Relaxed surfaces of MgSc4 (C2/m)

Miller indices refer to the conventional cell with roughly a = 19.9 Å, b = 3.3 Å, c = 7.7 Å, beta = 106.5°. A slab's termination, or an adsorbate's site, needn't be the most stable one. Unless it was free, the lattice is the bulk crystal's, which may come from another functional.

A (510) slab (20 Mg and 80 Sc atoms), relaxed in r2SCAN+rVV10:
100
Lattice="12.9039 0 0 2.9102 15.0444 0 0 0 25.3414" pbc="T T F"
Sc 1.886 3.317 7.511
Sc 3.341 10.839 7.511
Mg 9.084 0.291 7.565
Sc 11.935 1.717 7.631
Sc 4.798 4.821 7.568
Sc 7.758 6.257 7.584
Mg 10.539 7.813 7.565
Sc 13.39 9.239 7.631
Sc 6.253 12.343 7.568
Sc 9.213 13.779 7.584
Sc 4.57 1.596 7.846
Sc 6.025 9.118 7.846
Mg 1.745 0.092 7.945
Sc 7.464 3.11 7.898
Sc 10.38 4.57 7.936
Mg 3.2 7.614 7.945
Sc 8.919 10.633 7.898
Sc 11.835 12.092 7.936
Sc 13.223 6.136 7.987
Sc 14.678 13.659 7.987
Sc 12.685 3.771 9.939
Sc 14.14 11.293 9.939
Mg 6.96 0.709 9.958
Sc 9.837 2.247 9.98
Sc 2.692 5.247 9.992
Sc 5.626 6.709 9.965
Mg 8.415 8.231 9.958
Sc 11.292 9.769 9.98
Sc 4.147 12.769 9.992
Sc 7.081 14.231 9.965
Sc 2.461 2.02 10.288
Sc 5.366 3.489 10.308
Sc 3.916 9.542 10.288
Sc 6.821 11.011 10.308
Mg 12.556 0.51 10.425
Sc 8.296 4.976 10.377
Sc 11.139 6.517 10.372
Mg 14.011 8.032 10.425
Sc 9.751 12.498 10.377
Sc 12.595 14.039 10.372
Mg 4.858 1.109 12.431
Mg 6.313 8.631 12.431
Sc 7.736 2.637 12.456
Sc 10.603 4.171 12.468
Sc 13.507 5.648 12.489
Sc 3.504 7.12 12.508
Sc 9.191 10.159 12.456
Sc 12.058 11.694 12.468
Sc 14.962 13.17 12.489
Sc 4.96 14.642 12.508
Sc 13.278 2.43 12.834
Sc 14.733 9.952 12.834
Mg 10.469 0.918 12.911
Sc 3.276 3.902 12.852
Sc 6.18 5.378 12.874
Sc 9.047 6.913 12.886
Mg 11.925 8.44 12.911
Sc 4.731 11.424 12.852
Sc 7.635 12.9 12.874
Sc 10.502 14.435 12.886
Mg 2.772 1.518 14.916
Mg 4.227 9.04 14.916
Sc 5.643 3.033 14.97
Sc 8.486 4.573 14.964
Sc 11.416 6.061 15.033
Sc 7.098 10.555 14.97
Sc 9.941 12.095 14.964
Sc 12.871 13.583 15.033
Sc 12.866 0.007 15.054
Sc 14.321 7.53 15.054
Sc 1.187 4.303 15.35
Sc 2.642 11.825 15.35
Mg 8.368 1.318 15.384
Sc 11.156 2.84 15.377
Sc 4.097 5.779 15.403
Sc 6.945 7.303 15.361
Mg 9.823 8.84 15.384
Sc 12.611 10.362 15.377
Sc 5.552 13.301 15.403
Sc 8.4 14.825 15.361
Mg 0.679 1.935 17.397
Sc 3.559 3.413 17.354
Sc 6.402 4.979 17.406
Sc 9.318 6.439 17.443
Mg 2.134 9.457 17.397
Sc 5.014 10.935 17.354
Sc 7.857 12.502 17.406
Sc 10.773 13.961 17.443
Sc 10.757 0.431 17.496
Sc 12.212 7.953 17.496
Sc 3.392 0.311 17.711
Sc 4.847 7.833 17.711
Mg 6.243 1.737 17.776
Sc 9.025 3.293 17.758
Sc 11.984 4.729 17.773
Sc 1.993 6.232 17.83
Mg 7.699 9.259 17.776
Sc 10.48 10.815 17.758
Sc 13.439 12.251 17.773
Sc 3.448 13.755 17.83

A (11-2) slab (20 Mg and 80 Sc atoms), relaxed in r2SCAN+rVV10:
100
Lattice="10.0795 0 0 -4.2071 19.3242 0 0 0 25.2863" pbc="T T F"
Sc 3.426 6.346 7.495
Sc 6.363 16.008 7.495
Sc 5.838 0.524 7.568
Mg 8.285 2.428 7.554
Sc 0.856 4.238 7.566
Sc 6.059 8.225 7.613
Sc -1.305 10.186 7.568
Mg 1.141 12.09 7.554
Sc 3.792 13.9 7.566
Sc -1.084 17.888 7.613
Sc 0.501 7.437 7.826
Sc 3.438 17.1 7.826
Sc 5.251 3.712 7.917
Sc 7.953 5.576 7.936
Sc 3.028 9.438 7.883
Sc -1.892 13.374 7.917
Sc 0.809 15.238 7.936
Sc -4.115 19.1 7.883
Mg 2.769 1.665 7.952
Mg 5.706 11.327 7.952
Sc 2.926 4.237 9.948
Sc 5.596 6.13 9.946
Sc 8.226 8.069 9.904
Sc 5.863 13.899 9.948
Sc -1.547 15.792 9.946
Sc 1.083 17.731 9.904
Mg 7.816 0.284 9.967
Sc 0.343 2.229 9.965
Mg 0.673 9.946 9.967
Sc 3.279 11.891 9.965
Sc 4.783 1.62 10.337
Sc 7.41 3.488 10.324
Sc -0.014 5.419 10.307
Sc 2.589 7.37 10.277
Sc -2.36 11.282 10.337
Sc 0.267 13.15 10.324
Sc 2.922 15.081 10.307
Sc 5.526 17.032 10.277
Mg 5.16 9.318 10.372
Mg -1.983 18.98 10.372
Sc 5.063 4.066 12.44
Sc 7.706 5.963 12.423
Mg 0.139 7.919 12.428
Sc -2.081 13.728 12.44
Sc 0.563 15.625 12.423
Mg 3.075 17.581 12.428
Sc 9.888 0.198 12.467
Sc 2.41 2.16 12.46
Sc 2.744 9.861 12.467
Sc 5.347 11.822 12.46
Sc 6.88 1.443 12.847
Sc -0.548 3.35 12.826
Sc 2.055 5.311 12.819
Sc -0.264 11.105 12.847
Sc 2.389 13.012 12.826
Sc 4.991 14.973 12.819
Mg 4.66 7.252 12.858
Sc 7.173 9.209 12.863
Mg -2.483 16.914 12.858
Sc 0.029 18.871 12.863
Sc 7.159 3.889 14.949
Mg -0.361 5.853 14.914
Sc 0.016 13.551 14.949
Mg 2.575 15.515 14.914
Sc 1.877 0.09 14.979
Sc 4.533 2.021 14.962
Sc 2.21 7.802 15.009
Sc 4.813 9.752 14.979
Sc 7.469 11.683 14.962
Sc 5.146 17.464 15.009
Sc 9.016 1.273 15.339
Sc 1.52 3.28 15.321
Mg 4.126 5.226 15.319
Sc -0.797 9.042 15.34
Sc 1.873 10.935 15.339
Sc 4.456 12.942 15.321
Mg -3.017 14.888 15.319
Sc 2.139 18.704 15.34
Sc 6.653 7.103 15.382
Sc -0.491 16.765 15.382
Mg 9.173 3.844 17.334
Mg 2.03 13.506 17.334
Sc 6.691 1.797 17.37
Sc 1.771 5.734 17.403
Sc 6.926 9.595 17.351
Sc -0.452 11.459 17.37
Sc 4.707 15.396 17.403
Sc -0.217 19.257 17.351
Sc 4.298 7.734 17.46
Sc -2.846 17.396 17.46
Sc 1.007 1.272 17.72
Mg 3.658 3.082 17.732
Sc 6.104 4.986 17.718
Sc -1.26 6.946 17.673
Sc 3.943 10.934 17.72
Mg 6.594 12.744 17.732
Sc -1.039 14.648 17.718
Sc 1.676 16.608 17.673
Sc 1.373 8.825 17.792
Sc 4.309 18.487 17.792

A (001) slab (4 Mg and 16 Sc atoms, net moment 0.9 μB), relaxed in r2SCAN+rVV10:
20
Lattice="3.2893 0 0 -1.6446 9.9444 0 0 0 29.4974" pbc="T T F"
Mg 1.645 7.54 7.61
Sc 1.645 4.426 8.782
Sc 1.645 0.211 8.885
Sc 0 6.948 10.136
Sc 0 2.431 10.544
Sc 1.645 9.393 11.518
Sc 1.645 4.868 11.929
Sc 1.645 1.784 13.133
Sc 0 7.29 13.375
Mg 0 4.175 14.614
Mg 1.645 9.545 14.883
Sc 1.645 6.43 16.123
Sc 1.645 1.993 16.365
Sc 0 8.853 17.568
Sc 0 4.328 17.979
Sc 0 1.345 18.953
Sc 1.645 6.773 19.362
Sc 1.645 3.565 20.612
Sc 0 9.295 20.716
Mg 0 6.181 21.887

A (31-1) slab (16 Mg and 64 Sc atoms), relaxed in r2SCAN+rVV10:
80
Lattice="11.1011 0 0 -4.7945 15.4372 0 0 0 24.4249" pbc="T T F"
Sc 3.362 0.355 7.534
Sc 9.139 3.318 7.539
Sc 6.516 8.074 7.534
Sc 1.192 11.036 7.539
Sc 6.257 1.857 7.582
Sc 0.854 4.905 7.589
Sc -1.691 9.576 7.582
Sc 4.008 12.623 7.589
Mg 3.677 6.477 7.663
Mg -4.271 14.196 7.663
Mg -1.85 6.453 8.432
Mg 1.303 14.171 8.432
Sc 8.924 0.275 8.546
Sc 0.692 1.928 8.474
Sc 3.601 3.38 8.518
Sc 6.486 4.954 8.531
Sc 0.976 7.994 8.546
Sc 3.845 9.647 8.474
Sc 6.755 11.098 8.518
Sc -1.462 12.673 8.531
Sc 4.781 1.034 10.264
Sc 7.673 2.583 10.292
Sc -0.597 4.147 10.272
Mg 2.267 5.688 10.348
Sc 5.062 7.299 10.257
Sc 7.935 8.752 10.264
Sc -0.275 10.302 10.292
Sc 2.556 11.865 10.272
Mg 5.42 13.407 10.348
Sc -2.886 15.018 10.257
Sc 10.361 1.116 11.272
Sc 2.145 2.629 11.286
Sc 5.035 4.132 11.281
Mg 7.814 5.702 11.271
Sc -0.424 7.267 11.305
Sc 2.413 8.834 11.272
Sc 5.298 10.347 11.286
Sc -2.912 11.85 11.281
Mg -0.133 13.421 11.271
Sc 2.729 14.986 11.305
Sc 3.338 0.263 13.139
Sc 9.06 3.343 13.12
Sc 3.601 6.479 13.144
Sc 6.491 7.982 13.139
Sc 1.112 11.062 13.12
Sc -4.347 14.197 13.144
Sc 6.223 1.776 13.153
Mg 0.822 4.908 13.154
Sc -1.725 9.495 13.153
Mg 3.975 12.627 13.154
Sc 8.911 0.309 14.133
Mg 6.369 4.922 14.077
Sc 0.963 8.027 14.133
Mg -1.579 12.641 14.077
Sc 0.702 1.858 14.161
Sc 3.575 3.311 14.168
Sc -1.868 6.464 14.153
Sc 3.855 9.577 14.161
Sc 6.728 11.03 14.168
Sc 1.286 14.182 14.153
Sc 7.66 2.616 15.879
Sc 2.151 5.656 15.894
Sc 5.035 7.231 15.907
Sc -0.287 10.335 15.879
Sc 5.304 13.375 15.894
Sc -2.913 14.949 15.907
Sc 4.791 0.964 15.951
Mg -0.615 4.158 15.993
Sc 7.944 8.682 15.951
Mg 2.538 11.876 15.993
Sc 10.327 1.035 16.843
Mg 4.959 4.133 16.762
Sc 7.782 5.706 16.836
Sc 2.379 8.753 16.843
Mg -2.988 11.852 16.762
Sc -0.166 13.424 16.836
Sc 2.121 2.536 16.891
Sc -0.503 7.293 16.886
Sc 5.274 10.255 16.891
Sc 2.65 15.011 16.886

A (201) slab (8 Mg and 32 Sc atoms), relaxed in r2SCAN+rVV10:
40
Lattice="3.2893 0 0 0 27.9388 0 0 0 22.9248" pbc="T T F"
Sc 0 7.423 7.518
Sc 1.645 10.184 7.463
Sc 1.645 21.393 7.518
Sc 0 24.153 7.463
Mg 0 1.829 7.575
Sc 0 12.963 7.56
Mg 1.645 15.799 7.575
Sc 1.645 26.932 7.56
Sc 1.645 4.631 7.679
Sc 0 18.601 7.679
Sc 1.645 0.916 10.144
Sc 1.645 6.61 10.136
Sc 0 9.412 10.092
Mg 1.645 12.102 10.15
Sc 0 14.886 10.144
Sc 0 20.579 10.136
Sc 1.645 23.382 10.092
Mg 0 26.072 10.15
Sc 0 3.767 10.208
Sc 1.645 17.737 10.208
Sc 0 1.779 12.717
Sc 1.645 15.748 12.717
Sc 1.645 4.63 12.781
Mg 0 7.413 12.775
Sc 1.645 10.103 12.833
Sc 0 12.906 12.789
Sc 0 18.599 12.781
Mg 1.645 21.383 12.775
Sc 0 24.073 12.833
Sc 1.645 26.875 12.789
Sc 1.645 0.915 15.246
Sc 0 14.884 15.246
Mg 0 3.717 15.35
Mg 1.645 17.686 15.35
Sc 1.645 6.553 15.365
Sc 1.645 12.092 15.407
Sc 0 20.522 15.365
Sc 0 26.062 15.407
Sc 0 9.332 15.462
Sc 1.645 23.301 15.462

A (100) slab (8 Mg and 32 Sc atoms), relaxed in r2SCAN+rVV10 with the first 20 atoms held:
40
Lattice="3.2893 0 0 0 15.3233 0 0 0 32.8401" pbc="T T F"
Mg 0 2.32 11.939
Mg 0 9.982 11.939
Sc 1.645 4.759 13.274
Sc 1.645 12.421 13.274
Sc 1.645 0.311 13.78
Sc 1.645 7.973 13.78
Sc 0 2.759 15.247
Sc 0 10.42 15.247
Sc 0 5.972 15.752
Sc 0 13.634 15.752
Mg 1.645 0.75 17.088
Mg 1.645 8.411 17.088
Sc 1.645 3.967 17.738
Sc 1.645 11.629 17.738
Sc 0 6.365 19.019
Sc 0 14.027 19.019
Sc 0 1.916 19.645
Sc 0 9.578 19.645
Sc 1.645 4.313 20.926
Sc 1.645 11.975 20.926
Mg 0 3.05 7.598
Mg 0 10.711 7.598
Sc 0 6.439 8.135
Sc 0 14.1 8.135
Sc 1.645 1.124 9.496
Sc 1.645 8.785 9.496
Sc 1.645 4.349 9.952
Sc 1.645 12.011 9.952
Sc 0 6.725 11.273
Sc 0 14.387 11.273
Mg 1.645 7.566 21.573
Mg 1.645 15.227 21.573
Sc 0 2.327 22.979
Sc 0 9.988 22.979
Sc 0 5.538 23.337
Sc 0 13.199 23.337
Sc 1.645 0.205 24.839
Sc 1.645 7.867 24.839
Sc 1.645 3.707 25.28
Sc 1.645 11.369 25.28

A (80-1) slab (12 Mg and 48 Sc atoms), relaxed in r2SCAN+rVV10:
60
Lattice="3.2893 0 0 -1.6446 29.7976 0 0 0 27.8874" pbc="T T F"
Mg 1.645 1.127 7.592
Sc 0 7.095 7.557
Sc 1.645 13.067 7.626
Sc 0 19.055 7.627
Sc 1.645 24.999 7.589
Sc 0 27.675 7.931
Mg 0 15.789 8.018
Sc 1.645 21.757 8.046
Sc 0 3.864 8.082
Sc 1.645 9.776 8.079
Sc 1.645 29.601 9.909
Sc 1.645 5.797 9.969
Sc 0 11.773 10.029
Sc 1.645 17.682 9.988
Mg 0 23.678 10.018
Sc 0 20.357 10.417
Sc 1.645 26.425 10.421
Sc 1.645 2.623 10.529
Mg 0 8.538 10.455
Sc 1.645 14.457 10.464
Sc 1.645 22.332 12.374
Sc 0 28.349 12.41
Sc 0 4.553 12.493
Sc 1.645 10.463 12.493
Mg 0 16.393 12.523
Mg 0 1.285 12.909
Sc 1.645 7.234 12.944
Sc 0 13.15 12.953
Sc 1.645 19.13 12.985
Sc 0 25.149 12.971
Sc 1.645 3.209 14.944
Sc 1.645 15.092 14.917
Sc 0 21.111 14.903
Sc 1.645 27.091 14.934
Mg 0 9.158 14.978
Sc 0 5.89 15.395
Mg 1.645 23.848 15.365
Sc 0 29.777 15.395
Sc 1.645 11.891 15.477
Sc 0 17.909 15.513
Mg 0 1.904 17.432
Sc 1.645 7.819 17.358
Sc 0 25.784 17.423
Sc 0 13.815 17.466
Sc 1.645 19.884 17.47
Sc 1.645 4.646 17.918
Mg 1.645 16.562 17.869
Sc 0 22.559 17.9
Sc 1.645 28.468 17.858
Sc 0 10.639 17.978
Sc 1.645 0.667 19.808
Sc 0 6.579 19.805
Sc 0 18.484 19.842
Mg 1.645 24.452 19.869
Sc 1.645 12.566 19.957
Sc 0 3.347 20.33
Mg 1.645 9.316 20.295
Sc 0 15.241 20.298
Sc 1.645 21.186 20.261
Sc 0 27.173 20.262

A (20-1) slab (8 Mg and 32 Sc atoms), relaxed in r2SCAN+rVV10:
40
Lattice="3.2893 0 0 0 21.9125 0 0 0 27.167" pbc="T T F"
Sc 0 3.31 7.467
Sc 1.645 14.266 7.467
Sc 1.645 5.984 7.671
Sc 0 16.94 7.671
Mg 1.645 9.1 8.771
Mg 0 20.057 8.771
Sc 1.645 1.058 9.004
Sc 0 12.014 9.004
Sc 1.645 4.086 10.12
Sc 0 15.042 10.12
Sc 0 6.827 10.279
Sc 1.645 17.784 10.279
Sc 0 9.937 11.412
Sc 1.645 20.894 11.412
Mg 0 1.767 11.678
Mg 1.645 12.724 11.678
Sc 0 4.876 12.858
Sc 1.645 15.832 12.858
Sc 1.645 7.663 12.982
Sc 0 18.619 12.982
Sc 1.645 10.606 14.185
Sc 0 21.562 14.185
Sc 1.645 2.437 14.309
Sc 0 13.393 14.309
Mg 1.645 5.545 15.489
Mg 0 16.501 15.489
Sc 0 8.331 15.755
Sc 1.645 19.287 15.755
Sc 1.645 0.485 16.888
Sc 0 11.441 16.888
Sc 0 3.226 17.047
Sc 1.645 14.183 17.047
Sc 0 6.254 18.163
Sc 1.645 17.211 18.163
Mg 1.645 9.168 18.396
Mg 0 20.124 18.396
Sc 0 1.328 19.496
Sc 1.645 12.284 19.496
Sc 1.645 4.002 19.7
Sc 0 14.959 19.7

A (201) slab (8 Mg and 32 Sc atoms), relaxed in r2SCAN+rVV10:
40
Lattice="3.2893 0 0 0 27.9388 0 0 0 22.9366" pbc="T T F"
Mg 0 3.683 7.535
Sc 1.645 6.494 7.539
Sc 0 9.282 7.49
Sc 1.645 12.143 7.543
Mg 1.645 17.653 7.535
Sc 0 20.463 7.539
Sc 1.645 23.252 7.49
Sc 0 26.113 7.543
Sc 1.645 0.975 7.597
Sc 0 14.945 7.597
Sc 0 7.357 10.04
Sc 1.645 21.327 10.04
Sc 1.645 4.518 10.114
Sc 1.645 10.143 10.097
Sc 0 18.488 10.114
Sc 0 24.113 10.097
Mg 0 12.947 10.19
Mg 1.645 26.917 10.19
Sc 0 1.704 10.257
Sc 1.645 15.673 10.257
Sc 1.645 6.511 12.68
Mg 0 9.237 12.747
Sc 0 20.481 12.68
Mg 1.645 23.207 12.747
Sc 0 3.697 12.823
Sc 1.645 12.041 12.84
Sc 1.645 17.666 12.823
Sc 0 26.011 12.84
Sc 1.645 0.858 12.897
Sc 0 14.827 12.897
Sc 0 7.24 15.34
Sc 1.645 21.209 15.34
Sc 0 1.721 15.397
Mg 1.645 4.532 15.402
Sc 1.645 10.041 15.394
Sc 0 12.902 15.447
Sc 1.645 15.691 15.397
Mg 0 18.502 15.402
Sc 0 24.011 15.394
Sc 1.645 26.872 15.447

A (401) slab (8 Mg and 32 Sc atoms, net moment 1.5 μB), relaxed in r2SCAN+rVV10:
40
Lattice="3.2893 0 0 1.6446 20.2188 0 0 0 28.8243" pbc="T T F"
Sc 1.645 10.999 7.715
Sc 1.645 20.202 7.715
Sc 3.289 8.224 8.068
Sc 3.289 17.57 8.393
Mg 1.645 5.309 8.708
Mg 1.645 14.681 9.073
Sc 3.289 2.635 9.542
Sc 3.289 12.117 10.118
Sc 3.289 20.091 10.318
Sc 1.645 9.442 10.354
Sc 3.289 6.733 10.992
Sc 1.645 17.359 11.073
Sc 1.645 4.041 11.896
Sc 3.289 14.685 11.904
Mg 3.289 1.416 12.65
Mg 1.645 12.034 12.799
Sc 3.289 9.366 13.085
Sc 3.289 18.912 13.345
Sc 1.645 6.636 13.778
Sc 1.645 16.226 14.128
Sc 3.289 3.94 14.697
Sc 3.289 13.53 15.046
Sc 1.645 1.255 15.479
Sc 1.645 10.8 15.74
Mg 3.289 8.133 16.025
Mg 1.645 18.751 16.175
Sc 1.645 5.481 16.92
Sc 3.289 16.125 16.928
Sc 3.289 2.807 17.751
Sc 1.645 13.434 17.833
Sc 1.645 0.075 18.507
Sc 3.289 10.724 18.471
Sc 1.645 8.049 18.706
Sc 1.645 17.531 19.282
Mg 3.289 5.485 19.751
Mg 3.289 14.857 20.117
Sc 1.645 2.597 20.431
Sc 1.645 11.942 20.756
Sc 3.289 9.168 21.109
Sc 1.645 20.183 21.109

A (511) slab (20 Mg and 80 Sc atoms), relaxed in r2SCAN+rVV10:
100
Lattice="12.9039 0 0 -1.2821 16.6264 0 0 0 25.7713" pbc="T T F"
Sc 7.675 6.388 7.643
Mg 3.308 7.701 7.642
Sc 7.034 14.701 7.643
Mg 2.667 16.014 7.642
Sc 4.832 4.923 8.02
Sc 4.191 13.236 8.02
Sc 0.293 6.523 8.089
Sc -0.348 14.836 8.089
Sc 1.886 3.573 8.367
Sc 1.245 11.886 8.367
Sc 10.412 4.766 8.474
Sc 9.771 13.079 8.474
Sc 7.504 3.418 8.783
Sc 6.863 11.732 8.783
Sc 11.96 1.906 8.94
Sc 11.319 10.219 8.94
Sc 4.578 1.997 9.307
Sc 3.937 10.31 9.307
Mg 9.082 0.623 9.37
Mg 8.441 8.936 9.37
Mg 1.778 0.624 9.784
Sc 5.645 7.481 9.787
Mg 1.137 8.937 9.784
Sc 5.004 15.794 9.787
Sc 2.682 6.094 10.174
Sc 11.113 7.36 10.23
Sc 2.041 14.407 10.174
Sc 10.472 15.673 10.23
Sc -0.215 4.629 10.507
Sc -0.856 12.942 10.507
Sc 8.274 5.915 10.616
Sc 7.633 14.228 10.616
Sc 5.374 4.533 11.036
Sc 4.733 12.846 11.036
Sc 9.85 3.171 11.068
Sc 9.208 11.484 11.068
Mg 6.973 1.771 11.524
Sc 2.458 3.139 11.452
Mg 6.332 10.085 11.524
Sc 1.817 11.452 11.452
Mg 12.572 1.659 12.02
Mg 11.931 9.972 12.02
Sc 4.175 0.322 12.055
Sc 3.534 8.635 12.055
Sc 0.593 7.198 12.426
Sc -0.048 15.511 12.426
Sc 9.696 0.212 12.453
Sc 9.055 8.525 12.453
Sc 10.575 5.776 12.874
Sc 6.207 7.097 12.898
Sc 9.934 14.089 12.874
Sc 5.566 15.41 12.898
Sc 7.727 4.347 13.318
Sc 3.286 5.675 13.346
Sc 7.086 12.66 13.318
Sc 2.645 13.988 13.346
Sc 0.344 4.237 13.717
Sc -0.297 12.55 13.717
Mg 4.852 2.9 13.752
Mg 4.211 11.213 13.752
Mg 10.45 2.788 14.247
Mg 9.809 11.101 14.247
Sc 2.061 1.421 14.319
Sc 1.42 9.734 14.319
Sc 12.05 0.026 14.735
Sc 7.574 1.388 14.703
Sc 11.409 8.339 14.735
Sc 6.933 9.701 14.703
Sc 8.508 6.958 15.155
Sc 7.867 15.271 15.155
Sc 4.094 8.243 15.264
Sc 3.453 16.556 15.264
Sc 5.67 5.513 15.541
Sc 5.029 13.826 15.541
Sc 1.196 6.778 15.597
Sc 0.555 15.092 15.597
Mg 2.741 3.936 15.987
Sc 11.138 5.392 15.984
Mg 2.1 12.249 15.987
Sc 10.497 13.705 15.984
Mg 8.341 3.936 16.401
Mg 7.7 12.25 16.401
Sc -0.059 2.562 16.464
Sc -0.7 10.875 16.464
Sc 5.463 2.653 16.831
Sc 4.822 10.966 16.831
Sc 9.919 1.141 16.988
Sc 9.278 9.454 16.988
Sc 6.37 8.107 17.297
Sc 5.729 16.42 17.297
Sc 2.633 0.986 17.404
Sc 1.992 9.299 17.404
Sc 3.586 6.349 17.683
Sc 2.945 14.663 17.683
Sc 11.95 7.95 17.751
Sc 11.309 16.263 17.751
Mg 0.571 5.172 18.13
Sc 9.107 6.484 18.128
Mg -0.07 13.485 18.13
Sc 8.466 14.798 18.128
